Relaxed structures from a DFT study of an adlayer of atomic C on Ru(10-11)

They can include metastable forms and reference structures, such as a clean host or a free molecule. Learned potentials proposed many of the starting structures, and made any amorphous part.

A slab (C9Ru56), relaxed in rev-vdW-DF2 with the first 28 atoms held:
65
Lattice="9.7555 0 0 -4.8777 9.4871 0 0 0 22.5" pbc="T T F"
Ru 3.493 0 6
Ru 8.371 1.355 6
Ru 3.493 2.711 6
Ru -1.385 4.066 6
Ru 3.493 5.421 6
Ru -1.385 6.777 6
Ru 3.493 8.132 6
Ru 0.866 0 6.343
Ru 5.743 1.355 6.343
Ru 0.866 2.711 6.343
Ru 5.744 4.066 6.343
Ru 0.866 5.421 6.343
Ru 5.744 6.777 6.343
Ru 0.866 8.132 6.343
Ru 7.241 0 8.058
Ru 2.363 1.355 8.058
Ru 7.241 2.711 8.058
Ru 2.363 4.066 8.058
Ru -2.515 5.421 8.058
Ru 2.363 6.777 8.058
Ru -2.515 8.132 8.058
Ru 4.614 0 8.401
Ru -0.264 1.355 8.401
Ru 4.614 2.711 8.401
Ru -0.264 4.066 8.401
Ru 4.614 5.421 8.401
Ru -0.264 6.777 8.401
Ru 4.614 8.132 8.401
Ru 1.211 0 10.123
Ru 6.099 1.354 10.136
Ru 1.21 2.712 10.144
Ru 1.25 5.426 10.094
Ru 6.095 6.761 10.131
Ru 6.098 4.067 10.179
Ru 1.188 8.138 10.164
Ru -1.351 5.416 10.319
Ru 8.319 0.012 10.432
Ru 8.327 2.664 10.444
Ru 3.47 4.079 10.395
Ru -1.433 8.16 10.398
Ru 3.455 1.346 10.471
Ru 3.481 6.789 10.469
Ru 5.02 8.118 12.141
Ru 4.934 0.024 12.241
Ru 4.957 2.701 12.194
Ru 0.037 4.01 12.198
C -1.451 5.424 12.241
Ru 0.121 1.342 12.318
Ru 4.957 5.451 12.26
Ru -0.003 6.82 12.292
Ru 2.339 5.418 12.507
Ru 7.319 1.336 12.597
Ru 2.357 2.688 12.558
Ru 2.438 8.068 12.56
Ru -2.555 9.459 12.577
C 3.689 4.077 12.959
Ru 7.185 4.066 12.995
Ru -2.634 6.817 12.966
C 3.781 9.332 13.081
C -1.095 2.745 13.184
C -1.138 8.226 13.163
C 5.589 1.391 13.443
C 1.471 6.745 13.564
C 1.655 1.36 13.697
C 6.102 5.46 13.865

A slab (C9Ru56), relaxed in rev-vdW-DF2 with the first 28 atoms held:
65
Lattice="9.7555 0 0 -4.8777 9.4871 0 0 0 22.5" pbc="T T F"
Ru 3.493 0 6
Ru 8.371 1.355 6
Ru 3.493 2.711 6
Ru -1.385 4.066 6
Ru 3.493 5.421 6
Ru -1.385 6.777 6
Ru 3.493 8.132 6
Ru 0.866 0 6.343
Ru 5.743 1.355 6.343
Ru 0.866 2.711 6.343
Ru 5.744 4.066 6.343
Ru 0.866 5.421 6.343
Ru 5.744 6.777 6.343
Ru 0.866 8.132 6.343
Ru 7.241 0 8.058
Ru 2.363 1.355 8.058
Ru 7.241 2.711 8.058
Ru 2.363 4.066 8.058
Ru -2.515 5.421 8.058
Ru 2.363 6.777 8.058
Ru -2.515 8.132 8.058
Ru 4.614 0 8.401
Ru -0.264 1.355 8.401
Ru 4.614 2.711 8.401
Ru -0.264 4.066 8.401
Ru 4.614 5.421 8.401
Ru -0.264 6.777 8.401
Ru 4.614 8.132 8.401
Ru 1.236 0.004 10.133
Ru 6.123 1.362 10.123
Ru 1.251 2.699 10.092
Ru 1.233 5.419 10.089
Ru 6.122 6.781 10.131
Ru 1.211 8.162 10.127
Ru 6.109 4.049 10.157
Ru 8.37 2.674 10.423
Ru 3.459 4.079 10.392
Ru -1.423 8.146 10.415
Ru 8.38 0.026 10.462
Ru 3.482 1.351 10.47
Ru -1.369 5.394 10.496
Ru 3.503 6.799 10.476
C 0.078 1.403 11.231
Ru 4.993 0.048 12.228
Ru 4.965 2.715 12.177
Ru 0.108 3.752 12.235
Ru 0.135 6.878 12.211
Ru 4.991 5.37 12.303
Ru 4.974 8.266 12.294
Ru 2.335 5.351 12.484
Ru 2.362 8.172 12.519
Ru 7.334 1.41 12.575
Ru 2.358 2.683 12.618
Ru 7.278 4.04 12.618
Ru -2.519 9.473 12.59
C -0.879 5.297 12.675
Ru -2.455 6.766 12.69
C 3.698 6.786 12.707
C 3.685 3.984 13.07
C -1.117 8.204 13.087
Ru 0.167 1.335 13.248
C 5.681 1.441 13.447
C 3.619 9.481 13.356
C 6.386 5.379 13.68
C 2.01 1.331 13.932

A slab (C11Ru56), relaxed in rev-vdW-DF2 with the first 28 atoms held:
67
Lattice="9.7555 0 0 -4.8777 9.4871 0 0 0 22.5" pbc="T T F"
Ru 3.493 0 6
Ru 8.371 1.355 6
Ru 3.493 2.711 6
Ru -1.385 4.066 6
Ru 3.493 5.421 6
Ru -1.385 6.777 6
Ru 3.493 8.132 6
Ru 0.866 0 6.343
Ru 5.743 1.355 6.343
Ru 0.866 2.711 6.343
Ru 5.744 4.066 6.343
Ru 0.866 5.421 6.343
Ru 5.744 6.777 6.343
Ru 0.866 8.132 6.343
Ru 7.241 0 8.058
Ru 2.363 1.355 8.058
Ru 7.241 2.711 8.058
Ru 2.363 4.066 8.058
Ru -2.515 5.421 8.058
Ru 2.363 6.777 8.058
Ru -2.515 8.132 8.058
Ru 4.614 0 8.401
Ru -0.264 1.355 8.401
Ru 4.614 2.711 8.401
Ru -0.264 4.066 8.401
Ru 4.614 5.421 8.401
Ru -0.264 6.777 8.401
Ru 4.614 8.132 8.401
Ru 1.211 0.01 10.136
Ru 6.123 1.36 10.137
Ru 1.214 2.709 10.136
Ru 1.26 5.431 10.12
Ru 6.136 6.776 10.12
Ru 6.088 4.058 10.18
Ru 1.206 8.143 10.174
Ru 8.349 0.054 10.445
Ru 8.35 2.661 10.444
Ru 3.458 4.042 10.405
Ru -1.341 5.394 10.352
Ru 3.539 6.807 10.351
Ru -1.422 8.161 10.406
Ru 3.46 1.355 10.476
C 0.055 1.362 11.272
Ru 4.986 0.013 12.211
Ru 4.981 2.7 12.21
Ru -0.007 3.89 12.298
C -1.348 5.379 12.301
Ru 4.927 5.41 12.273
Ru 0.054 6.792 12.265
C 3.518 6.816 12.297
Ru 4.869 8.303 12.295
Ru 2.329 0.001 12.547
Ru 2.332 2.713 12.544
Ru 7.374 1.358 12.632
Ru 2.268 5.393 12.825
Ru -2.612 6.803 12.8
C 3.694 3.974 13.016
C -1.185 8.223 12.993
Ru 7.191 4.095 13.055
Ru 2.311 8.108 13.053
Ru 0.148 1.355 13.363
C 5.665 1.357 13.425
C -1.182 2.818 13.516
C 3.695 9.381 13.515
C 6.139 5.552 13.836
C 1.255 6.66 13.837
C 2.059 1.359 13.868

A slab (C11Ru56), relaxed in rev-vdW-DF2 with the first 28 atoms held:
67
Lattice="9.7555 0 0 -4.8777 9.4871 0 0 0 22.5" pbc="T T F"
Ru 3.493 0 6
Ru 8.371 1.355 6
Ru 3.493 2.711 6
Ru -1.385 4.066 6
Ru 3.493 5.421 6
Ru -1.385 6.777 6
Ru 3.493 8.132 6
Ru 0.866 0 6.343
Ru 5.743 1.355 6.343
Ru 0.866 2.711 6.343
Ru 5.744 4.066 6.343
Ru 0.866 5.421 6.343
Ru 5.744 6.777 6.343
Ru 0.866 8.132 6.343
Ru 7.241 0 8.058
Ru 2.363 1.355 8.058
Ru 7.241 2.711 8.058
Ru 2.363 4.066 8.058
Ru -2.515 5.421 8.058
Ru 2.363 6.777 8.058
Ru -2.515 8.132 8.058
Ru 4.614 0 8.401
Ru -0.264 1.355 8.401
Ru 4.614 2.711 8.401
Ru -0.264 4.066 8.401
Ru 4.614 5.421 8.401
Ru -0.264 6.777 8.401
Ru 4.614 8.132 8.401
Ru 6.135 1.359 10.144
Ru 1.206 2.723 10.137
Ru 1.27 5.425 10.108
Ru 6.145 6.777 10.11
Ru -3.675 9.48 10.139
Ru 6.103 4.06 10.167
Ru 1.217 8.144 10.16
Ru 8.316 0.046 10.432
Ru 8.32 2.664 10.433
Ru 3.473 4.045 10.404
Ru -1.329 5.4 10.356
Ru 3.548 6.803 10.353
Ru -1.408 8.151 10.406
Ru 3.484 1.354 10.475
C 0.972 1.359 11.645
Ru 5.003 0.012 12.218
Ru 4.998 2.701 12.217
Ru 0.001 3.881 12.287
C -1.301 5.385 12.304
Ru 4.961 5.407 12.255
Ru 0.091 6.798 12.255
C 3.557 6.815 12.297
Ru 4.877 8.315 12.286
Ru 2.351 0.034 12.616
Ru 7.437 1.355 12.612
Ru 2.352 2.686 12.617
Ru 2.294 5.381 12.81
Ru -2.583 6.817 12.789
C 3.747 3.994 13.021
Ru 7.214 4.097 13.024
Ru 2.337 8.105 13.038
C -1.133 8.207 13.001
C 5.705 1.357 13.403
Ru 0.198 1.362 13.509
C -1.16 2.802 13.486
C 3.726 9.4 13.488
C 6.181 5.549 13.824
C 1.3 6.658 13.834
C 2.139 1.356 14.012

A slab (C11Ru56), relaxed in rev-vdW-DF2 with the first 28 atoms held:
67
Lattice="9.7555 0 0 -4.8777 9.4871 0 0 0 22.5" pbc="T T F"
Ru 3.493 0 6
Ru 8.371 1.355 6
Ru 3.493 2.711 6
Ru -1.385 4.066 6
Ru 3.493 5.421 6
Ru -1.385 6.777 6
Ru 3.493 8.132 6
Ru 0.866 0 6.343
Ru 5.743 1.355 6.343
Ru 0.866 2.711 6.343
Ru 5.744 4.066 6.343
Ru 0.866 5.421 6.343
Ru 5.744 6.777 6.343
Ru 0.866 8.132 6.343
Ru 7.241 0 8.058
Ru 2.363 1.355 8.058
Ru 7.241 2.711 8.058
Ru 2.363 4.066 8.058
Ru -2.515 5.421 8.058
Ru 2.363 6.777 8.058
Ru -2.515 8.132 8.058
Ru 4.614 0 8.401
Ru -0.264 1.355 8.401
Ru 4.614 2.711 8.401
Ru -0.264 4.066 8.401
Ru 4.614 5.421 8.401
Ru -0.264 6.777 8.401
Ru 4.614 8.132 8.401
Ru 6.111 1.369 10.13
Ru 1.262 2.71 10.092
Ru 6.119 4.075 10.139
Ru 6.115 6.789 10.113
Ru 1.226 8.119 10.145
Ru 1.214 0.01 10.155
Ru 1.203 5.383 10.18
Ru -1.346 2.75 10.326
Ru 3.479 1.341 10.434
Ru 3.5 4.031 10.442
Ru -1.446 5.452 10.382
Ru 3.457 9.468 10.408
Ru 3.496 6.809 10.481
Ru -1.421 8.136 10.499
C 1.113 6.701 11.686
Ru 5.101 0.105 12.226
Ru 0.047 1.441 12.239
C 8.167 2.791 12.221
Ru 5.073 5.491 12.16
Ru 5.096 2.696 12.314
Ru 5.031 8.149 12.266
Ru -0.013 4.19 12.43
Ru -2.415 9.486 12.482
Ru 2.436 2.684 12.596
C 3.762 4.148 12.621
Ru -2.306 6.689 12.605
C -0.928 8.072 12.587
Ru 2.385 8.19 12.62
Ru 2.445 5.577 12.759
C 3.739 1.32 13.106
Ru 7.201 1.344 13.09
C 3.863 9.466 13.091
Ru 7.197 4.071 13.224
C 5.734 6.796 13.427
C 0.787 2.796 13.493
Ru 0.221 6.744 13.492
C -1.152 5.368 13.636
C 6.199 2.659 14.049
C 2.126 6.888 14.08

A slab (C12Ru56), relaxed in rev-vdW-DF2 with the first 28 atoms held:
68
Lattice="9.7555 0 0 -4.8777 9.4871 0 0 0 22.5" pbc="T T F"
Ru 3.493 0 6
Ru 8.371 1.355 6
Ru 3.493 2.711 6
Ru -1.385 4.066 6
Ru 3.493 5.421 6
Ru -1.385 6.777 6
Ru 3.493 8.132 6
Ru 0.866 0 6.343
Ru 5.743 1.355 6.343
Ru 0.866 2.711 6.343
Ru 5.744 4.066 6.343
Ru 0.866 5.421 6.343
Ru 5.744 6.777 6.343
Ru 0.866 8.132 6.343
Ru 7.241 0 8.058
Ru 2.363 1.355 8.058
Ru 7.241 2.711 8.058
Ru 2.363 4.066 8.058
Ru -2.515 5.421 8.058
Ru 2.363 6.777 8.058
Ru -2.515 8.132 8.058
Ru 4.614 0 8.401
Ru -0.264 1.355 8.401
Ru 4.614 2.711 8.401
Ru -0.264 4.066 8.401
Ru 4.614 5.421 8.401
Ru -0.264 6.777 8.401
Ru 4.614 8.132 8.401
Ru 6.107 1.353 10.138
Ru 1.248 2.719 10.095
Ru 6.098 4.081 10.144
Ru 6.122 6.77 10.099
Ru 1.232 8.136 10.085
Ru 1.174 0.006 10.185
Ru 1.213 5.428 10.25
Ru 8.305 0.019 10.416
Ru 3.444 1.351 10.402
Ru -1.369 2.738 10.359
Ru -1.4 5.46 10.377
Ru 3.506 6.832 10.4
Ru 3.48 4.024 10.457
Ru -1.373 8.066 10.494
C 0.126 6.811 11.3
Ru 0.159 9.382 12.138
Ru 4.955 5.452 12.188
Ru -0.035 1.394 12.335
C 8.11 2.735 12.253
C 3.342 6.875 12.341
Ru 5.09 2.618 12.357
Ru -0.07 4.233 12.41
Ru 4.853 8.219 12.352
Ru 2.39 2.647 12.517
Ru -2.47 9.309 12.517
Ru -2.546 6.612 12.596
C 3.714 1.213 12.791
C 3.783 4.035 12.824
Ru 2.343 5.35 12.994
Ru 7.2 1.118 13.213
Ru 7.174 3.975 13.317
Ru 0.136 6.915 13.349
C 0.749 2.833 13.436
C 8.847 0.031 13.521
C -1.23 5.481 13.505
C -3.331 8.014 13.596
C 1.164 8.892 13.612
Ru 2.658 7.85 13.964
C 6.162 2.539 14.064
C 1.602 6.236 14.471

A slab (C12Ru56), relaxed in rev-vdW-DF2 with the first 28 atoms held:
68
Lattice="9.7555 0 0 -4.8777 9.4871 0 0 0 22.5" pbc="T T F"
Ru 3.493 0 6
Ru 8.371 1.355 6
Ru 3.493 2.711 6
Ru -1.385 4.066 6
Ru 3.493 5.421 6
Ru -1.385 6.777 6
Ru 3.493 8.132 6
Ru 0.866 0 6.343
Ru 5.743 1.355 6.343
Ru 0.866 2.711 6.343
Ru 5.744 4.066 6.343
Ru 0.866 5.421 6.343
Ru 5.744 6.777 6.343
Ru 0.866 8.132 6.343
Ru 7.241 0 8.058
Ru 2.363 1.355 8.058
Ru 7.241 2.711 8.058
Ru 2.363 4.066 8.058
Ru -2.515 5.421 8.058
Ru 2.363 6.777 8.058
Ru -2.515 8.132 8.058
Ru 4.614 0 8.401
Ru -0.264 1.355 8.401
Ru 4.614 2.711 8.401
Ru -0.264 4.066 8.401
Ru 4.614 5.421 8.401
Ru -0.264 6.777 8.401
Ru 4.614 8.132 8.401
Ru 1.24 0.001 10.116
Ru 6.118 4.085 10.102
Ru 1.27 5.428 10.081
Ru 6.105 6.781 10.134
Ru 1.255 8.127 10.133
Ru 6.104 1.353 10.173
Ru 1.198 2.724 10.178
Ru 3.474 1.332 10.406
Ru 8.302 2.764 10.411
Ru 3.513 4.047 10.352
Ru -1.339 5.419 10.428
Ru 3.469 6.811 10.405
Ru -1.391 8.159 10.449
Ru 3.511 9.475 10.483
C 7.512 1.371 11.668
C 1.014 2.905 12.149
Ru 4.924 2.656 12.229
Ru 4.92 5.434 12.207
Ru 0.191 6.702 12.187
Ru 5.028 8.134 12.228
C 3.43 4.044 12.296
C -0.843 5.03 12.326
Ru 5 0.015 12.376
Ru -0.182 1.385 12.545
Ru -2.439 6.545 12.54
Ru 2.398 0.181 12.606
C -1.263 8.082 12.602
Ru 2.404 8.244 12.565
Ru 7.271 3.895 12.827
C 3.734 6.876 13.018
Ru 2.341 5.507 13.126
C 3.848 1.411 13.293
Ru 7.045 1.318 13.549
Ru 2.498 2.857 13.492
C -4.197 9.483 13.484
Ru 0.067 3.885 13.625
C 6.238 5.278 13.604
C 1.37 9.081 13.91
C 8.365 2.662 13.988
C 1.72 4.383 14.535

A slab (C12Ru56), relaxed in rev-vdW-DF2 with the first 28 atoms held:
68
Lattice="9.7555 0 0 -4.8777 9.4871 0 0 0 22.5" pbc="T T F"
Ru 3.493 0 6
Ru 8.371 1.355 6
Ru 3.493 2.711 6
Ru -1.385 4.066 6
Ru 3.493 5.421 6
Ru -1.385 6.777 6
Ru 3.493 8.132 6
Ru 0.866 0 6.343
Ru 5.743 1.355 6.343
Ru 0.866 2.711 6.343
Ru 5.744 4.066 6.343
Ru 0.866 5.421 6.343
Ru 5.744 6.777 6.343
Ru 0.866 8.132 6.343
Ru 7.241 0 8.058
Ru 2.363 1.355 8.058
Ru 7.241 2.711 8.058
Ru 2.363 4.066 8.058
Ru -2.515 5.421 8.058
Ru 2.363 6.777 8.058
Ru -2.515 8.132 8.058
Ru 4.614 0 8.401
Ru -0.264 1.355 8.401
Ru 4.614 2.711 8.401
Ru -0.264 4.066 8.401
Ru 4.614 5.421 8.401
Ru -0.264 6.777 8.401
Ru 4.614 8.132 8.401
Ru 6.116 1.357 10.118
Ru 1.212 2.709 10.139
Ru 1.257 5.436 10.1
Ru 6.134 6.772 10.108
Ru 1.233 8.143 10.129
Ru 1.216 0.008 10.212
Ru 6.086 4.06 10.167
Ru 3.529 6.813 10.333
Ru 8.345 0.053 10.44
Ru 3.465 1.394 10.45
Ru 8.355 2.667 10.443
Ru 3.45 4.062 10.412
Ru -1.352 5.389 10.377
Ru -1.389 8.144 10.427
C 0.039 1.353 11.292
Ru 5.061 0.069 12.161
Ru 4.987 2.702 12.181
Ru 0.08 3.917 12.284
Ru 4.879 5.425 12.256
Ru 0.178 6.742 12.262
C 3.347 6.824 12.257
C -1.212 5.382 12.351
Ru 4.792 8.249 12.391
Ru 2.382 2.642 12.519
C -1.105 8.178 12.513
Ru 7.375 1.38 12.628
Ru -2.645 6.795 12.74
Ru 2.438 0.062 12.883
Ru 7.226 4.095 12.912
C 3.702 3.951 13.023
Ru 2.288 5.378 13.022
Ru 2.282 8.111 13.199
Ru 0.124 1.365 13.404
C 5.668 1.402 13.435
C -1.119 2.849 13.461
C 3.611 9.464 13.576
C -3.574 8.238 13.681
C 6.13 5.37 13.77
C 1.979 1.574 14.044
C 1.244 6.658 13.977

A slab (C12Ru56), relaxed in rev-vdW-DF2 with the first 28 atoms held:
68
Lattice="9.7555 0 0 -4.8777 9.4871 0 0 0 22.5" pbc="T T F"
Ru 3.493 0 6
Ru 8.371 1.355 6
Ru 3.493 2.711 6
Ru -1.385 4.066 6
Ru 3.493 5.421 6
Ru -1.385 6.777 6
Ru 3.493 8.132 6
Ru 0.866 0 6.343
Ru 5.743 1.355 6.343
Ru 0.866 2.711 6.343
Ru 5.744 4.066 6.343
Ru 0.866 5.421 6.343
Ru 5.744 6.777 6.343
Ru 0.866 8.132 6.343
Ru 7.241 0 8.058
Ru 2.363 1.355 8.058
Ru 7.241 2.711 8.058
Ru 2.363 4.066 8.058
Ru -2.515 5.421 8.058
Ru 2.363 6.777 8.058
Ru -2.515 8.132 8.058
Ru 4.614 0 8.401
Ru -0.264 1.355 8.401
Ru 4.614 2.711 8.401
Ru -0.264 4.066 8.401
Ru 4.614 5.421 8.401
Ru -0.264 6.777 8.401
Ru 4.614 8.132 8.401
Ru 6.124 1.357 10.129
Ru 6.154 4.075 10.102
Ru 1.292 5.429 10.088
Ru 6.123 6.783 10.137
Ru 1.239 8.116 10.102
Ru -3.628 9.486 10.126
Ru 1.219 2.717 10.153
Ru -1.417 2.763 10.349
Ru 3.533 4.05 10.346
Ru 3.475 1.34 10.417
Ru -1.328 5.424 10.445
Ru 3.486 6.799 10.417
Ru 8.4 0.027 10.468
Ru -1.399 8.149 10.462
C 7.034 0.619 11.813
C 1.113 2.846 12.124
Ru 5.025 0.067 12.214
Ru 5.008 2.651 12.219
Ru 4.988 5.43 12.206
Ru 0.261 6.752 12.212
Ru 5.028 8.162 12.213
C 3.528 4.024 12.296
C -0.759 5.069 12.306
Ru -0.141 1.36 12.474
Ru 2.432 0.152 12.638
Ru -2.375 6.608 12.562
C -1.147 8.098 12.707
Ru 7.334 3.943 12.768
C 3.757 6.865 12.903
Ru 2.379 8.272 12.913
Ru 2.367 5.477 13.06
C 3.949 1.365 13.296
Ru 2.586 2.819 13.467
Ru 0.137 3.854 13.541
C -4.173 9.481 13.497
Ru 7.037 1.324 13.614
C 6.297 5.324 13.593
C -1.343 2.614 13.819
C 1.773 4.34 14.481
C 2.137 9.093 14.496

A slab (C14Ru56), relaxed in rev-vdW-DF2 with the first 28 atoms held:
70
Lattice="9.7555 0 0 -4.8777 9.4871 0 0 0 22.5" pbc="T T F"
Ru 3.493 0 6
Ru 8.371 1.355 6
Ru 3.493 2.711 6
Ru -1.385 4.066 6
Ru 3.493 5.421 6
Ru -1.385 6.777 6
Ru 3.493 8.132 6
Ru 0.866 0 6.343
Ru 5.743 1.355 6.343
Ru 0.866 2.711 6.343
Ru 5.744 4.066 6.343
Ru 0.866 5.421 6.343
Ru 5.744 6.777 6.343
Ru 0.866 8.132 6.343
Ru 7.241 0 8.058
Ru 2.363 1.355 8.058
Ru 7.241 2.711 8.058
Ru 2.363 4.066 8.058
Ru -2.515 5.421 8.058
Ru 2.363 6.777 8.058
Ru -2.515 8.132 8.058
Ru 4.614 0 8.401
Ru -0.264 1.355 8.401
Ru 4.614 2.711 8.401
Ru -0.264 4.066 8.401
Ru 4.614 5.421 8.401
Ru -0.264 6.777 8.401
Ru 4.614 8.132 8.401
Ru 6.131 1.403 10.092
Ru 1.276 2.702 10.13
Ru 6.145 4.063 10.104
Ru 1.249 5.401 10.134
Ru 6.104 6.781 10.12
Ru 1.265 8.162 10.139
Ru -3.638 9.465 10.09
Ru 8.367 0.014 10.45
Ru 3.539 1.335 10.384
Ru -1.348 2.718 10.437
Ru 3.527 4.045 10.391
Ru -1.366 5.429 10.443
Ru 3.471 6.762 10.44
Ru -1.415 8.082 10.418
C 2.125 1.514 11.749
C -0.066 8.673 11.724
Ru 0.207 1.29 12.228
Ru 4.946 8.148 12.211
Ru 0.308 4.052 12.337
C 3.34 4.066 12.349
Ru 4.891 5.398 12.254
Ru 4.951 2.566 12.425
C -0.949 5.63 12.441
Ru 6.316 0.175 12.474
C -1.138 2.682 12.488
C 3.371 6.758 12.454
Ru 0.486 6.892 12.475
Ru 7.274 4.135 12.618
C 3.503 9.472 12.642
Ru 3.374 0.14 12.837
Ru -2.462 6.811 12.9
C -3.149 8.643 13.04
Ru 2.439 2.679 13.411
C 6.516 2.49 13.457
C 6.213 5.535 13.68
Ru 2.573 5.391 13.784
C 3.971 1.566 13.892
C 1.186 4.046 14.042
Ru 7.986 1.455 14.109
C 1.354 6.901 14.139
Ru 2.911 8.046 14.077
C 6.671 0.105 14.432

A slab (C14Ru56), relaxed in rev-vdW-DF2 with the first 28 atoms held:
70
Lattice="9.7555 0 0 -4.8777 9.4871 0 0 0 22.5" pbc="T T F"
Ru 3.493 0 6
Ru 8.371 1.355 6
Ru 3.493 2.711 6
Ru -1.385 4.066 6
Ru 3.493 5.421 6
Ru -1.385 6.777 6
Ru 3.493 8.132 6
Ru 0.866 0 6.343
Ru 5.743 1.355 6.343
Ru 0.866 2.711 6.343
Ru 5.744 4.066 6.343
Ru 0.866 5.421 6.343
Ru 5.744 6.777 6.343
Ru 0.866 8.132 6.343
Ru 7.241 0 8.058
Ru 2.363 1.355 8.058
Ru 7.241 2.711 8.058
Ru 2.363 4.066 8.058
Ru -2.515 5.421 8.058
Ru 2.363 6.777 8.058
Ru -2.515 8.132 8.058
Ru 4.614 0 8.401
Ru -0.264 1.355 8.401
Ru 4.614 2.711 8.401
Ru -0.264 4.066 8.401
Ru 4.614 5.421 8.401
Ru -0.264 6.777 8.401
Ru 4.614 8.132 8.401
Ru 6.15 1.323 10.087
Ru 1.238 2.708 10.13
Ru 6.112 4.045 10.081
Ru 6.15 6.818 10.097
Ru 1.252 8.131 10.141
Ru -3.658 9.485 10.17
Ru 1.303 5.405 10.268
Ru 3.527 1.344 10.447
Ru 3.529 4.042 10.39
Ru -1.307 5.404 10.402
Ru -1.39 8.175 10.407
Ru 3.467 9.453 10.376
Ru 8.364 2.693 10.462
Ru 3.517 6.791 10.462
C 6.819 5.471 11.503
C 0.02 7.395 11.576
C 7.304 2.647 12.154
Ru 5.233 2.699 12.245
C 1.66 4.91 12.223
Ru 4.986 5.344 12.223
Ru -0.176 1.361 12.294
Ru -0.067 3.978 12.319
C 3.93 1.266 12.434
Ru 4.865 8.166 12.432
Ru 0.298 9.253 12.413
C 3.466 6.767 12.457
Ru 2.265 0.293 12.675
Ru 2.568 3.053 12.651
Ru -2.146 6.775 12.719
Ru 0.462 6.39 13.256
C 1.299 1.882 13.384
C -3.232 8.11 13.443
C 8.775 0.105 13.484
C 4.221 3.979 13.458
Ru 7.188 4.064 13.612
C -1.075 5.316 13.62
Ru 7.279 1.446 13.799
Ru 2.852 5.455 13.765
Ru 2.498 8.179 13.84
C 6.005 0.034 14.087
C 1.713 6.683 14.76
C 7.242 2.902 15.028

A slab (C14Ru56), relaxed in rev-vdW-DF2 with the first 28 atoms held:
70
Lattice="9.7555 0 0 -4.8777 9.4871 0 0 0 22.5" pbc="T T F"
Ru 3.493 0 6
Ru 8.371 1.355 6
Ru 3.493 2.711 6
Ru -1.385 4.066 6
Ru 3.493 5.421 6
Ru -1.385 6.777 6
Ru 3.493 8.132 6
Ru 0.866 0 6.343
Ru 5.743 1.355 6.343
Ru 0.866 2.711 6.343
Ru 5.744 4.066 6.343
Ru 0.866 5.421 6.343
Ru 5.744 6.777 6.343
Ru 0.866 8.132 6.343
Ru 7.241 0 8.058
Ru 2.363 1.355 8.058
Ru 7.241 2.711 8.058
Ru 2.363 4.066 8.058
Ru -2.515 5.421 8.058
Ru 2.363 6.777 8.058
Ru -2.515 8.132 8.058
Ru 4.614 0 8.401
Ru -0.264 1.355 8.401
Ru 4.614 2.711 8.401
Ru -0.264 4.066 8.401
Ru 4.614 5.421 8.401
Ru -0.264 6.777 8.401
Ru 4.614 8.132 8.401
Ru 6.152 1.35 10.091
Ru 1.221 2.692 10.125
Ru 6.097 4.061 10.108
Ru 1.266 5.419 10.134
Ru 6.144 6.8 10.095
Ru 1.272 8.127 10.095
Ru -3.641 9.483 10.141
Ru 3.542 1.348 10.428
Ru 3.502 4.061 10.437
Ru -1.331 5.398 10.416
Ru 3.509 6.782 10.429
Ru -1.313 8.152 10.429
Ru 3.48 9.47 10.398
Ru -1.385 2.695 10.488
C 6.765 5.5 11.534
C 1.91 4.55 11.865
C 7.263 2.551 12.14
Ru 0.031 4.038 12.244
Ru -0.089 1.348 12.327
Ru 5.235 2.758 12.283
Ru 4.923 5.379 12.301
Ru 0.476 9.465 12.293
C 3.9 1.342 12.385
Ru 0.325 6.655 12.353
C 3.226 6.78 12.383
C -0.962 8.094 12.397
Ru 4.731 8.138 12.467
Ru 2.373 0.033 12.693
Ru 2.527 2.815 12.74
Ru -2.358 6.766 12.899
C 8.686 0.088 13.414
C 4.074 4.024 13.443
C -0.874 5.36 13.363
C 1.337 1.599 13.529
Ru 7.357 4.037 13.532
Ru 2.596 5.375 13.622
C -3.538 8.041 13.643
Ru 7.275 1.384 13.818
Ru 2.371 8.042 13.845
C 5.96 0.017 14.104
C 7.393 2.979 14.969
C 2.062 6.667 14.973
